Relaxed surfaces of HgAu3 (P63/mmc)

Miller indices refer to the conventional cell with roughly a = 5.9 Å, c = 4.9 Å. A slab's termination, or an adsorbate's site, needn't be the most stable one. Unless it was free, the lattice is the bulk crystal's, which may come from another functional.

A (10-10) slab (18 Au and 6 Hg atoms), relaxed in r2SCAN:
24
Lattice="4.8931 0 0 0 5.8908 0 0 0 27.8393" pbc="T T F"
Hg 3.67 0 7.078
Au 1.223 1.47 7.297
Au 1.223 4.421 7.297
Au 3.67 2.945 7.769
Hg 1.223 2.945 9.75
Au 1.223 0 9.851
Au 3.67 1.441 10.387
Au 3.67 4.45 10.387
Au 1.223 1.479 12.293
Au 1.223 4.411 12.293
Au 3.67 0 12.959
Hg 3.67 2.945 13.002
Hg 1.223 0 14.837
Au 1.223 2.945 14.88
Au 3.67 1.466 15.547
Au 3.67 4.425 15.547
Au 1.223 1.504 17.453
Au 1.223 4.387 17.453
Au 3.67 2.945 17.988
Hg 3.67 0 18.089
Au 1.223 0 20.071
Au 3.67 1.475 20.542
Au 3.67 4.416 20.542
Hg 1.223 2.945 20.761

A (11-20) slab (24 Au and 8 Hg atoms), relaxed in r2SCAN:
32
Lattice="4.8931 0 0 0 10.2032 0 0 0 26.0278" pbc="T T F"
Au 1.223 0.693 7.563
Au 3.67 9.51 7.563
Hg 3.67 2.122 7.824
Hg 1.223 8.081 7.824
Au 1.223 3.273 8.627
Au 3.67 6.93 8.627
Au 3.67 4.331 9.658
Au 1.223 5.872 9.658
Au 1.223 0.722 10.387
Au 3.67 9.481 10.387
Au 3.67 1.853 11.427
Au 1.223 8.351 11.427
Hg 1.223 3.402 11.513
Hg 3.67 6.801 11.513
Au 3.67 4.295 12.835
Au 1.223 5.908 12.835
Au 1.223 0.806 13.192
Au 3.67 9.397 13.192
Hg 3.67 1.699 14.515
Hg 1.223 8.504 14.515
Au 1.223 3.249 14.601
Au 3.67 6.954 14.601
Au 3.67 4.379 15.64
Au 1.223 5.824 15.64
Au 1.223 0.77 16.369
Au 3.67 9.433 16.369
Au 3.67 1.828 17.401
Au 1.223 8.375 17.401
Hg 1.223 2.98 18.203
Hg 3.67 7.223 18.203
Au 3.67 4.409 18.465
Au 1.223 5.795 18.465

A (0001) slab (18 Au and 6 Hg atoms), relaxed in r2SCAN:
24
Lattice="5.8908 0 0 -2.9454 5.1016 0 0 0 26.4528" pbc="T T F"
Hg 0 3.401 6.667
Au 1.467 0.847 7.088
Au 4.423 0.847 7.088
Au 2.945 3.407 7.088
Au 0 1.7 9.531
Hg 2.945 1.701 9.543
Au -1.473 4.252 9.531
Au 1.473 4.252 9.531
Au 1.46 0.843 12.002
Au 4.431 0.843 12.002
Hg 0 3.401 11.98
Au 2.945 3.415 12.002
Au 0 1.686 14.451
Hg 2.945 1.701 14.473
Au -1.485 4.259 14.451
Au 1.485 4.259 14.451
Au 1.472 0.85 16.921
Au 4.418 0.85 16.921
Hg 0 3.401 16.91
Au 2.945 3.402 16.921
Au 0 1.694 19.365
Au -1.478 4.254 19.365
Au 1.478 4.254 19.365
Hg 2.945 1.701 19.786

A (10-13) slab (42 Au and 14 Hg atoms), relaxed in r2SCAN with the first 20 atoms held:
56
Lattice="5.8908 0 0 2.9454 16.0679 0 0 0 25.354" pbc="T T F"
Au 1.486 4.429 10.992
Au 4.405 4.429 10.992
Au 4.431 11.639 11.255
Au 7.35 11.639 11.255
Hg 2.945 1.992 11.771
Au 5.891 1.978 11.775
Hg 2.945 9.216 12.03
Au 5.891 9.231 12.025
Au 4.405 15.638 12.545
Au 7.377 15.638 12.545
Au 1.486 6.78 12.809
Au 4.405 6.78 12.809
Hg 2.945 13.201 13.324
Au 5.891 13.187 13.329
Au 2.945 4.371 13.579
Hg 5.891 4.357 13.583
Au 4.431 10.778 14.099
Au 7.35 10.778 14.099
Au 1.46 1.92 14.362
Au 4.431 1.92 14.362
Hg 5.892 15.58 7.022
Au 2.947 15.52 7.582
Hg 5.891 2.232 7.757
Au 4.433 13.228 7.803
Au 7.35 13.228 7.805
Hg 2.946 10.876 8.108
Au 2.947 2.16 8.204
Au 1.544 4.52 8.224
Au 4.351 4.522 8.225
Au 5.891 11.094 8.713
Hg 5.894 6.713 8.79
Au 4.405 8.911 9.537
Au 7.378 8.913 9.538
Au 1.453 0.418 9.81
Au 4.44 0.415 9.809
Au 2.944 6.58 10.012
Au 2.946 13.958 10.404
Hg 5.89 14.009 10.359
Au 2.945 8.46 14.95
Hg 5.891 8.408 14.995
Au 2.946 15.837 15.342
Au 1.492 5.931 15.544
Au 4.397 5.934 15.545
Au 4.403 13.504 15.816
Au 7.377 13.506 15.817
Au 5.891 11.324 16.641
Hg 5.887 15.704 16.564
Au 1.401 1.829 17.13
Au 4.485 1.828 17.129
Au 5.889 4.189 17.15
Hg 2.945 11.542 17.246
Au 4.432 9.189 17.549
Hg 2.945 4.118 17.597
Au 7.348 9.19 17.55
Au 2.943 6.898 17.772
Hg 5.89 6.837 18.332
